Relaxed structures from a DFT study of MeSO3H adsorbed on Co(0001), with a full layer of H in fcc hollows

They can include metastable forms and reference structures, such as a clean host or a free molecule. Learned potentials proposed many of the starting structures, and made any amorphous part.

A slab (CCo64H20O3S, net moment 115.7 μB), relaxed in r2SCAN+rVV10 with the first 32 atoms held:
89
Lattice="9.8533 0 0 -4.9267 8.5332 0 0 0 28" pbc="T T F"
Co 0 1.422 5
Co 2.463 1.422 5
Co 4.927 1.422 5
Co 7.39 1.422 5
Co -1.232 3.555 5
Co 1.232 3.555 5
Co 3.695 3.555 5
Co 6.158 3.555 5
Co -2.463 5.689 5
Co 0 5.689 5
Co 2.463 5.689 5
Co 4.927 5.689 5
Co -3.695 7.822 5
Co -1.232 7.822 5
Co 1.232 7.822 5
Co 3.695 7.822 5
Co 1.232 0.711 7.001
Co 3.695 0.711 7.001
Co 6.158 0.711 7.001
Co 8.622 0.711 7.001
Co 0 2.844 7.001
Co 2.463 2.844 7.001
Co 4.927 2.844 7.001
Co 7.39 2.844 7.001
Co -1.232 4.978 7.001
Co 1.232 4.978 7.001
Co 3.695 4.978 7.001
Co 6.158 4.978 7.001
Co -2.463 7.111 7.001
Co 0 7.111 7.001
Co 2.463 7.111 7.001
Co 4.927 7.111 7.001
Co -0.024 1.436 9.053
Co 2.438 1.437 9.053
Co 4.901 1.438 9.054
Co 7.364 1.436 9.052
Co -1.257 3.57 9.051
Co 1.207 3.57 9.054
Co 3.67 3.57 9.054
Co 6.132 3.57 9.054
Co -2.489 5.703 9.056
Co -0.025 5.703 9.055
Co 2.438 5.702 9.054
Co 4.901 5.701 9.054
Co -3.72 7.838 9.051
Co -1.257 7.837 9.055
Co 1.206 7.836 9.05
Co 3.67 7.836 9.052
Co 1.212 0.729 11.045
Co 3.673 0.723 11.03
Co 6.124 0.73 11.036
Co 8.596 0.726 11.018
Co -0.016 2.86 11.033
Co 2.434 2.857 11.036
Co 4.91 2.856 11.038
Co 7.355 2.863 11.036
Co -1.256 4.991 11.04
Co 1.207 4.992 11.036
Co 3.669 4.997 11.04
Co 6.137 4.989 11.034
Co -2.488 7.124 11.034
Co -0.024 7.125 11.039
Co 2.44 7.116 11.03
Co 4.901 7.115 11.032
H 0.005 0.002 11.934
H 7.343 0 11.924
H 8.596 2.172 11.931
H 2.433 0.02 11.964
H 4.907 0.011 11.965
H 1.204 2.127 11.981
H 3.677 2.15 11.952
H 6.146 2.139 11.977
H -0.02 4.278 11.963
H 2.442 4.278 11.963
H 4.904 4.278 11.957
H 7.369 4.277 11.968
H -1.253 6.412 11.963
H 1.21 6.411 11.962
H 3.677 6.423 11.973
H 6.135 6.407 11.959
H 0.987 0.271 13.676
O 8.464 0.624 14.188
H 0.137 2.974 14.222
O 1.009 0.313 14.65
S -0.385 0.886 15.183
C -0.076 2.624 15.231
H -0.981 3.095 15.612
H 0.762 2.808 15.899
O 9.328 0.398 16.511

A slab (CCo64H20O3S, net moment 115.7 μB), relaxed in r2SCAN+rVV10 with the first 32 atoms held:
89
Lattice="9.8533 0 0 -4.9267 8.5332 0 0 0 28" pbc="T T F"
Co 0 1.422 5
Co 2.463 1.422 5
Co 4.927 1.422 5
Co 7.39 1.422 5
Co -1.232 3.555 5
Co 1.232 3.555 5
Co 3.695 3.555 5
Co 6.158 3.555 5
Co -2.463 5.689 5
Co 0 5.689 5
Co 2.463 5.689 5
Co 4.927 5.689 5
Co -3.695 7.822 5
Co -1.232 7.822 5
Co 1.232 7.822 5
Co 3.695 7.822 5
Co 1.232 0.711 7.001
Co 3.695 0.711 7.001
Co 6.158 0.711 7.001
Co 8.622 0.711 7.001
Co 0 2.844 7.001
Co 2.463 2.844 7.001
Co 4.927 2.844 7.001
Co 7.39 2.844 7.001
Co -1.232 4.978 7.001
Co 1.232 4.978 7.001
Co 3.695 4.978 7.001
Co 6.158 4.978 7.001
Co -2.463 7.111 7.001
Co 0 7.111 7.001
Co 2.463 7.111 7.001
Co 4.927 7.111 7.001
Co -0.025 1.436 9.051
Co 2.44 1.436 9.053
Co 4.902 1.437 9.053
Co 7.365 1.437 9.053
Co -1.257 3.569 9.054
Co 1.207 3.569 9.051
Co 3.671 3.57 9.055
Co 6.134 3.569 9.054
Co -2.488 5.701 9.053
Co -0.025 5.702 9.055
Co 2.44 5.702 9.055
Co 4.902 5.701 9.054
Co -3.719 7.835 9.052
Co -1.256 7.837 9.05
Co 1.207 7.836 9.055
Co 3.67 7.836 9.05
Co 1.204 0.727 11.017
Co 3.676 0.728 11.041
Co 6.138 0.724 11.03
Co 8.588 0.73 11.035
Co -0.033 2.862 11.036
Co 2.446 2.86 11.034
Co 4.898 2.857 11.037
Co 7.372 2.856 11.037
Co -1.253 4.989 11.033
Co 1.208 4.99 11.04
Co 3.671 4.991 11.037
Co 6.133 4.997 11.04
Co -2.488 7.114 11.033
Co -0.024 7.123 11.035
Co 2.44 7.125 11.039
Co 4.904 7.116 11.03
H 2.464 0.002 11.929
H 9.807 0.001 11.924
H 1.207 2.172 11.934
H 4.901 0.018 11.961
H 7.372 0.011 11.966
H 3.668 2.129 11.977
H 6.14 2.149 11.954
H 8.609 2.14 11.975
H -0.021 4.277 11.966
H 2.444 4.277 11.966
H 4.907 4.278 11.963
H 7.368 4.277 11.956
H -1.255 6.407 11.961
H 1.211 6.412 11.964
H 3.674 6.411 11.961
H 6.142 6.423 11.974
H -1.546 8.502 13.653
O 1.078 0.603 14.193
H 2.859 2.767 14.269
O 3.428 0.012 14.626
S 2.112 0.726 15.184
C 2.616 2.417 15.271
H 1.774 2.976 15.676
H 3.476 2.487 15.934
O 1.924 0.226 16.503

A slab (CCo64H20O3S, net moment 115.7 μB), relaxed in r2SCAN+rVV10 with the first 32 atoms held:
89
Lattice="9.8533 0 0 -4.9267 8.5332 0 0 0 28" pbc="T T F"
Co 0 1.422 5
Co 2.463 1.422 5
Co 4.927 1.422 5
Co 7.39 1.422 5
Co -1.232 3.555 5
Co 1.232 3.555 5
Co 3.695 3.555 5
Co 6.158 3.555 5
Co -2.463 5.689 5
Co 0 5.689 5
Co 2.463 5.689 5
Co 4.927 5.689 5
Co -3.695 7.822 5
Co -1.232 7.822 5
Co 1.232 7.822 5
Co 3.695 7.822 5
Co 1.232 0.711 7.001
Co 3.695 0.711 7.001
Co 6.158 0.711 7.001
Co 8.622 0.711 7.001
Co 0 2.844 7.001
Co 2.463 2.844 7.001
Co 4.927 2.844 7.001
Co 7.39 2.844 7.001
Co -1.232 4.978 7.001
Co 1.232 4.978 7.001
Co 3.695 4.978 7.001
Co 6.158 4.978 7.001
Co -2.463 7.111 7.001
Co 0 7.111 7.001
Co 2.463 7.111 7.001
Co 4.927 7.111 7.001
Co -0.024 1.435 9.051
Co 2.438 1.435 9.053
Co 4.902 1.436 9.054
Co 7.364 1.436 9.054
Co -1.256 3.569 9.055
Co 1.208 3.569 9.055
Co 3.671 3.568 9.054
Co 6.134 3.568 9.053
Co -2.487 5.702 9.051
Co -0.024 5.703 9.055
Co 2.438 5.703 9.051
Co 4.902 5.702 9.052
Co -3.72 7.837 9.053
Co -1.255 7.837 9.053
Co 1.207 7.837 9.054
Co 3.671 7.836 9.053
Co 1.214 0.727 11.046
Co 3.669 0.724 11.033
Co 6.138 0.722 11.04
Co 8.59 0.727 11.032
Co -0.021 2.857 11.033
Co 2.439 2.858 11.034
Co 4.905 2.864 11.038
Co 7.366 2.86 11.036
Co -1.257 4.992 11.04
Co 1.21 4.991 11.037
Co 3.672 4.983 11.033
Co 6.135 4.98 11.031
Co -2.48 7.126 11.029
Co -0.024 7.122 11.036
Co 2.433 7.128 11.033
Co 4.902 7.125 11.023
H -0.015 0.043 11.944
H 3.652 6.399 11.931
H 6.159 6.393 11.925
H 2.424 0.014 11.973
H 4.907 0.013 11.96
H 7.377 0.006 11.972
H 1.215 2.132 11.971
H 3.679 2.149 11.956
H 6.137 2.145 11.962
H 8.597 2.145 11.959
H -0.02 4.279 11.96
H 2.442 4.276 11.963
H 4.907 4.288 11.971
H 7.37 4.278 11.966
H -1.253 6.411 11.966
H 1.213 6.411 11.963
H 1.248 0.43 13.688
H 8.274 0.682 14.241
O 4.942 6.907 14.191
O 1.21 0.473 14.661
C 8.514 0.34 15.247
S 5.08 7.93 15.191
H 2.809 8.21 15.619
H 8.66 1.177 15.925
O -4.373 7.608 16.518

A slab (CCo64H20O3S, net moment 115.7 μB), relaxed in r2SCAN+rVV10 with the first 32 atoms held:
89
Lattice="9.8533 0 0 -4.9267 8.5332 0 0 0 28" pbc="T T F"
Co 0 1.422 5
Co 2.463 1.422 5
Co 4.927 1.422 5
Co 7.39 1.422 5
Co -1.232 3.555 5
Co 1.232 3.555 5
Co 3.695 3.555 5
Co 6.158 3.555 5
Co -2.463 5.689 5
Co 0 5.689 5
Co 2.463 5.689 5
Co 4.927 5.689 5
Co -3.695 7.822 5
Co -1.232 7.822 5
Co 1.232 7.822 5
Co 3.695 7.822 5
Co 1.232 0.711 7.001
Co 3.695 0.711 7.001
Co 6.158 0.711 7.001
Co 8.622 0.711 7.001
Co 0 2.844 7.001
Co 2.463 2.844 7.001
Co 4.927 2.844 7.001
Co 7.39 2.844 7.001
Co -1.232 4.978 7.001
Co 1.232 4.978 7.001
Co 3.695 4.978 7.001
Co 6.158 4.978 7.001
Co -2.463 7.111 7.001
Co 0 7.111 7.001
Co 2.463 7.111 7.001
Co 4.927 7.111 7.001
Co -0.024 1.436 9.055
Co 2.439 1.437 9.05
Co 4.902 1.435 9.052
Co 7.366 1.436 9.051
Co -1.256 3.57 9.053
Co 1.207 3.57 9.053
Co 3.669 3.569 9.052
Co 6.134 3.569 9.052
Co -2.487 5.702 9.054
Co -0.025 5.703 9.054
Co 2.438 5.703 9.055
Co 4.902 5.702 9.052
Co -3.719 7.835 9.055
Co -1.256 7.835 9.054
Co 1.207 7.834 9.054
Co 3.669 7.835 9.056
Co 1.209 0.724 11.037
Co 3.674 0.713 11.031
Co 6.133 0.716 11.033
Co 8.597 0.725 11.037
Co -0.027 2.856 11.029
Co 2.432 2.862 11.042
Co 4.909 2.86 11.017
Co 7.374 2.861 11.035
Co -1.262 4.99 11.039
Co 1.213 4.988 11.035
Co 3.663 4.994 11.036
Co 6.143 4.994 11.034
Co -2.487 7.121 11.033
Co -0.025 7.131 11.041
Co 2.442 7.124 11.036
Co 4.902 7.123 11.039
H 3.653 2.137 11.921
H 6.163 2.131 11.931
H 4.907 4.306 11.933
H 2.445 0.005 11.961
H 4.904 0.023 11.977
H 7.369 0.012 11.961
H 9.834 0.012 11.963
H 8.599 2.144 11.964
H 1.215 2.152 11.965
H -0.024 4.281 11.954
H 2.451 4.263 11.98
H 7.362 4.271 11.973
H -1.252 6.409 11.963
H 1.209 6.411 11.958
H 3.674 6.408 11.969
H 6.139 6.411 11.963
H 2.721 2.013 13.651
O 4.992 2.788 14.191
H 3.054 4.804 14.31
O 2.697 2.008 14.625
S 3.958 2.813 15.189
C 3.328 4.458 15.307
H 4.128 5.072 15.716
H 2.469 4.453 15.974
O 4.189 2.305 16.497

A slab (CCo64H20O3S, net moment 98.7 μB), relaxed in rev-vdW-DF2 with the first 32 atoms held:
89
Lattice="9.8918 0 0 -4.9459 8.5665 0 0 0 28.1092" pbc="T T F"
Co 0 1.428 5.019
Co 2.473 1.428 5.019
Co 4.946 1.428 5.019
Co 7.419 1.428 5.019
Co -1.237 3.569 5.019
Co 1.237 3.569 5.019
Co 3.709 3.569 5.019
Co 6.182 3.569 5.019
Co -2.473 5.711 5.019
Co 0 5.711 5.019
Co 2.473 5.711 5.019
Co 4.946 5.711 5.019
Co -3.709 7.853 5.019
Co -1.237 7.853 5.019
Co 1.237 7.853 5.019
Co 3.709 7.853 5.019
Co 1.237 0.714 7.028
Co 3.709 0.714 7.028
Co 6.182 0.714 7.028
Co 8.656 0.714 7.028
Co 0 2.855 7.028
Co 2.473 2.855 7.028
Co 4.946 2.855 7.028
Co 7.419 2.855 7.028
Co -1.237 4.997 7.028
Co 1.237 4.997 7.028
Co 3.709 4.997 7.028
Co 6.182 4.997 7.028
Co -2.473 7.139 7.028
Co 0 7.139 7.028
Co 2.473 7.139 7.028
Co 4.946 7.139 7.028
Co 0 1.428 9.047
Co 2.471 1.428 9.046
Co 4.944 1.429 9.048
Co 7.417 1.429 9.048
Co -1.238 3.57 9.048
Co 1.236 3.571 9.046
Co 3.708 3.57 9.05
Co 6.18 3.57 9.046
Co -2.474 5.712 9.049
Co -0.001 5.712 9.049
Co 2.471 5.711 9.048
Co 4.944 5.711 9.047
Co -3.71 7.854 9.046
Co -1.238 7.853 9.048
Co 1.235 7.853 9.048
Co 3.708 7.852 9.047
Co 1.235 0.714 11.032
Co 3.71 0.716 11.027
Co 6.179 0.714 11.03
Co 8.649 0.716 11.023
Co -0.003 2.858 11.026
Co 2.471 2.857 11.028
Co 4.946 2.856 11.031
Co 7.415 2.858 11.028
Co -1.239 4.998 11.031
Co 1.235 4.999 11.03
Co 3.707 5 11.032
Co 6.18 4.996 11.029
Co -2.475 7.138 11.028
Co -0.002 7.14 11.031
Co 2.47 7.139 11.028
Co 4.944 7.135 11.025
H 2.461 0.009 11.95
H -1.243 2.161 11.942
H -4.933 8.566 11.936
H 2.455 8.562 11.945
H 4.941 0.003 11.954
H 1.226 2.132 11.952
H 3.707 2.146 11.951
H 6.183 2.142 11.955
H -0.004 4.284 11.951
H 2.467 4.286 11.954
H 4.941 4.286 11.953
H 7.413 4.285 11.954
H -1.242 6.427 11.954
H 1.232 6.427 11.954
H 3.705 6.434 11.954
H 6.176 6.423 11.951
H 1.051 0.401 13.683
O 8.559 0.666 14.301
H 0.102 3.093 14.284
O 1.12 0.451 14.665
S -0.293 0.966 15.264
C -0.049 2.731 15.309
H -0.958 3.167 15.741
H 0.822 2.943 15.939
O 9.539 0.463 16.607

A slab (CCo64H20O3S, net moment 100.6 μB), relaxed in vdW-DF2 with the first 32 atoms held:
89
Lattice="10.2031 0 0 -5.1016 8.8362 0 0 0 28.994" pbc="T T F"
Co 0 1.472 5.178
Co 2.55 1.472 5.178
Co 5.102 1.472 5.178
Co 7.652 1.472 5.178
Co -1.276 3.681 5.178
Co 1.276 3.681 5.178
Co 3.826 3.681 5.178
Co 6.377 3.681 5.178
Co -2.55 5.891 5.178
Co 0 5.891 5.178
Co 2.55 5.891 5.178
Co 5.102 5.891 5.178
Co -3.826 8.1 5.178
Co -1.276 8.1 5.178
Co 1.276 8.1 5.178
Co 3.826 8.1 5.178
Co 1.276 0.736 7.25
Co 3.826 0.736 7.25
Co 6.377 0.736 7.25
Co 8.928 0.736 7.25
Co 0 2.945 7.25
Co 2.55 2.945 7.25
Co 5.102 2.945 7.25
Co 7.652 2.945 7.25
Co -1.276 5.155 7.25
Co 1.276 5.155 7.25
Co 3.826 5.155 7.25
Co 6.377 5.155 7.25
Co -2.55 7.363 7.25
Co 0 7.363 7.25
Co 2.55 7.363 7.25
Co 5.102 7.363 7.25
Co -0.002 1.475 9.331
Co 2.548 1.474 9.332
Co 5.098 1.475 9.332
Co 7.648 1.475 9.332
Co -1.279 3.684 9.332
Co 1.273 3.684 9.332
Co 3.823 3.683 9.334
Co 6.373 3.684 9.332
Co -2.554 5.892 9.334
Co -0.003 5.892 9.334
Co 2.548 5.891 9.333
Co 5.098 5.892 9.333
Co -3.829 8.101 9.332
Co -1.278 8.101 9.334
Co 1.272 8.101 9.333
Co 3.823 8.1 9.331
Co 1.273 0.74 11.379
Co 3.823 0.74 11.379
Co 6.368 0.74 11.376
Co 8.92 0.74 11.368
Co 2.545 2.948 11.379
Co 5.099 2.946 11.381
Co -0.004 2.95 11.376
Co 7.644 2.951 11.376
Co -1.28 5.157 11.381
Co 1.27 5.157 11.381
Co 3.821 5.159 11.381
Co 6.372 5.155 11.379
Co -2.555 7.366 11.379
Co -0.005 7.366 11.381
Co 2.545 7.364 11.377
Co 5.097 7.362 11.379
H 2.539 0.009 12.272
H 5.092 0.004 12.272
H -1.284 2.226 12.254
H 1.262 2.21 12.274
H 3.818 2.215 12.271
H 6.372 2.212 12.272
H -0.009 4.419 12.274
H 2.542 4.423 12.273
H 5.092 4.422 12.271
H 7.644 4.423 12.273
H -1.284 6.631 12.273
H 1.267 6.632 12.273
H 3.82 6.637 12.274
H 6.365 6.63 12.272
H -5.098 8.835 12.264
H 2.531 8.835 12.251
H -4.626 8.824 14.214
O 8.406 0.855 14.741
H 0.153 2.934 14.715
O 0.578 0.118 15.18
S 9.467 0.962 15.738
C -0.096 2.657 15.738
H -0.892 3.29 16.127
H 0.777 2.689 16.385
O 9.272 0.529 17.103
